Relaxed surfaces of Sc5Sb4Te (I4/m)

Miller indices refer to the conventional cell with roughly a = 9.3 Å, c = 5.9 Å. A slab's termination, or an adsorbate's site, needn't be the most stable one. Unless it was free, the lattice is the bulk crystal's, which may come from another functional.

A (001) slab (12 Sb, 15 Sc and 3 Te atoms), relaxed in RPBE:
30
Lattice="9.4066 0 0 0 9.4066 0 0 0 20.8429" pbc="T T F"
Sb 6.595 0.962 7.31
Sb 0.962 2.811 7.31
Te 4.703 4.703 7.309
Sb 8.445 6.595 7.31
Sb 2.811 8.445 7.31
Sc 0 0 7.567
Sc 3.747 1.81 7.598
Sc 7.596 3.747 7.598
Sc 1.81 5.66 7.598
Sc 5.66 7.596 7.598
Te 0 0 10.421
Sc 6.533 0.952 10.421
Sb 3.742 1.897 10.421
Sc 0.952 2.874 10.421
Sb 7.51 3.742 10.421
Sc 4.703 4.703 10.421
Sb 1.897 5.664 10.421
Sc 8.455 6.533 10.421
Sb 5.664 7.51 10.421
Sc 2.874 8.455 10.421
Sc 3.747 1.81 13.245
Sc 7.596 3.747 13.245
Sc 1.81 5.66 13.245
Sc 5.66 7.596 13.245
Sc 0 0 13.276
Sb 6.595 0.962 13.533
Sb 0.962 2.811 13.533
Te 4.703 4.703 13.534
Sb 8.445 6.595 13.533
Sb 2.811 8.445 13.533

A (001) slab with H added as an adsorbate (1 H, 12 Sb, 15 Sc and 3 Te atoms), relaxed in RPBE with the first 20 atoms held:
31
Lattice="9.4066 0 0 0 9.4066 0 0 0 20.8429" pbc="T T F"
Sb 6.595 0.962 6.06
Sb 0.962 2.811 6.06
Te 4.703 4.703 6.059
Sb 8.445 6.595 6.06
Sb 2.811 8.445 6.06
Sc 0 0 6.317
Sc 3.747 1.81 6.348
Sc 7.596 3.747 6.348
Sc 1.81 5.66 6.348
Sc 5.66 7.596 6.348
Te 0 0 9.171
Sc 6.533 0.952 9.171
Sb 3.742 1.897 9.171
Sc 0.952 2.874 9.171
Sb 7.51 3.742 9.171
Sc 4.703 4.703 9.171
Sb 1.897 5.664 9.171
Sc 8.455 6.533 9.171
Sb 5.664 7.51 9.171
Sc 2.874 8.455 9.171
Sc 7.581 3.749 12.005
Sc 1.808 5.642 12.006
Sc 5.666 7.598 12.004
Sc 0.015 9.4 12.036
Sb 6.639 0.947 12.242
Sc 3.754 1.82 12.244
Sb 0.923 2.817 12.244
Te 4.715 4.748 12.232
Sb 2.805 8.404 12.246
Sb 8.447 6.592 12.268
H 3.839 2.032 14.062

A (001) slab with H added as an adsorbate (1 H, 12 Sb, 15 Sc and 3 Te atoms), relaxed in RPBE with the first 20 atoms held:
31
Lattice="9.4066 0 0 0 9.4066 0 0 0 20.8429" pbc="T T F"
Sb 6.595 0.962 6.06
Sb 0.962 2.811 6.06
Te 4.703 4.703 6.059
Sb 8.445 6.595 6.06
Sb 2.811 8.445 6.06
Sc 0 0 6.317
Sc 3.747 1.81 6.348
Sc 7.596 3.747 6.348
Sc 1.81 5.66 6.348
Sc 5.66 7.596 6.348
Te 0 0 9.171
Sc 6.533 0.952 9.171
Sb 3.742 1.897 9.171
Sc 0.952 2.874 9.171
Sb 7.51 3.742 9.171
Sc 4.703 4.703 9.171
Sb 1.897 5.664 9.171
Sc 8.455 6.533 9.171
Sb 5.664 7.51 9.171
Sc 2.874 8.455 9.171
Sc 0 0 12.014
Sc 3.853 1.764 11.99
Sc 5.554 7.642 11.99
Sb 1.098 2.654 12.148
Sc 7.815 3.832 12.059
Sc 1.592 5.574 12.059
Sb 8.308 6.753 12.148
Te 4.703 4.703 12.231
Sb 6.644 1.005 12.291
Sb 2.762 8.402 12.291
H 0 4.703 13.051

A (310) slab (12 Sb, 15 Sc and 3 Te atoms), relaxed in RPBE:
30
Lattice="5.9429 0 0 2.9714 14.8731 0 0 0 20.9729" pbc="T T F"
Sb 5.943 5.933 7.336
Sb 5.943 0.012 7.374
Te 2.971 2.974 7.384
Sb 2.971 8.954 7.377
Sb 5.943 11.878 7.39
Sc 2.971 6.037 7.65
Sc 5.943 8.913 7.643
Sc 2.971 11.908 7.626
Sc 5.943 2.978 7.686
Sc 5.943 14.791 7.671
Sc 5.943 5.96 10.433
Sc 5.943 0.054 10.489
Sc 2.971 2.964 10.54
Sb 5.943 2.999 10.497
Sb 2.971 5.925 10.476
Sc 2.971 8.87 10.483
Sb 5.943 8.931 10.481
Te 2.971 11.898 10.486
Sc 5.943 11.898 10.486
Sb 5.943 14.866 10.492
Sc 2.971 0.011 13.33
Sc 5.943 2.887 13.323
Sc 2.971 5.946 13.287
Sc 5.943 9.006 13.302
Sc 2.971 11.889 13.347
Sb 2.971 2.991 13.637
Te 5.943 5.95 13.589
Sb 2.971 8.912 13.599
Sb 5.943 11.919 13.583
Sb 2.971 14.843 13.596

A (310) slab with H added as an adsorbate (1 H, 12 Sb, 15 Sc and 3 Te atoms), relaxed in RPBE with the first 20 atoms held:
31
Lattice="5.9429 0 0 2.9714 14.8731 0 0 0 20.9729" pbc="T T F"
Sb 5.943 0.012 6.124
Te 2.971 2.974 6.134
Sb 5.943 5.933 6.086
Sb 2.971 8.954 6.127
Sb 5.943 11.878 6.14
Sc 5.943 2.978 6.436
Sc 2.971 6.037 6.4
Sc 5.943 8.913 6.393
Sc 2.971 11.908 6.376
Sc 5.943 14.791 6.421
Sc 5.943 0.054 9.239
Sb 5.943 2.999 9.247
Sb 2.971 5.925 9.226
Sc 5.943 5.96 9.183
Sc 2.971 8.87 9.233
Sb 5.943 8.931 9.231
Te 2.971 11.898 9.236
Sc 5.943 11.898 9.236
Sb 5.943 14.866 9.242
Sc 2.971 2.964 9.29
Sc 5.943 2.89 12.088
Sc 5.943 8.992 12.065
Sc 2.971 11.893 12.103
Sc 5.943 14.869 12.085
Sb 2.971 2.933 12.343
Sc 2.971 5.946 12.29
Te 5.943 5.946 12.262
Sb 2.971 8.962 12.302
Sb 5.943 11.91 12.32
Sb 2.971 14.843 12.331
H 2.971 5.994 14.118

A (310) slab with H added as an adsorbate (1 H, 12 Sb, 15 Sc and 3 Te atoms), relaxed in RPBE with the first 20 atoms held:
31
Lattice="5.9429 0 0 2.9714 14.8731 0 0 0 20.9729" pbc="T T F"
Sb 5.943 0.012 6.124
Te 2.971 2.974 6.134
Sb 5.943 5.933 6.086
Sb 2.971 8.954 6.127
Sb 5.943 11.878 6.14
Sc 5.943 2.978 6.436
Sc 2.971 6.037 6.4
Sc 5.943 8.913 6.393
Sc 2.971 11.908 6.376
Sc 5.943 14.791 6.421
Sc 5.943 0.054 9.239
Sb 5.943 2.999 9.247
Sb 2.971 5.925 9.226
Sc 5.943 5.96 9.183
Sc 2.971 8.87 9.233
Sb 5.943 8.931 9.231
Te 2.971 11.898 9.236
Sc 5.943 11.898 9.236
Sb 5.943 14.866 9.242
Sc 2.971 2.964 9.29
Sc 2.963 0.011 12.09
Sc 5.914 2.855 12.071
Sc 2.596 6.178 12.129
Sc 6.399 8.833 12.138
Sc 2.996 11.956 12.086
Te 5.606 5.804 12.156
Sb 3.391 9.079 12.169
Sb 2.918 3.036 12.338
Sb 5.997 11.878 12.309
Sb 8.908 14.856 12.362
H 1.575 7.516 13.22
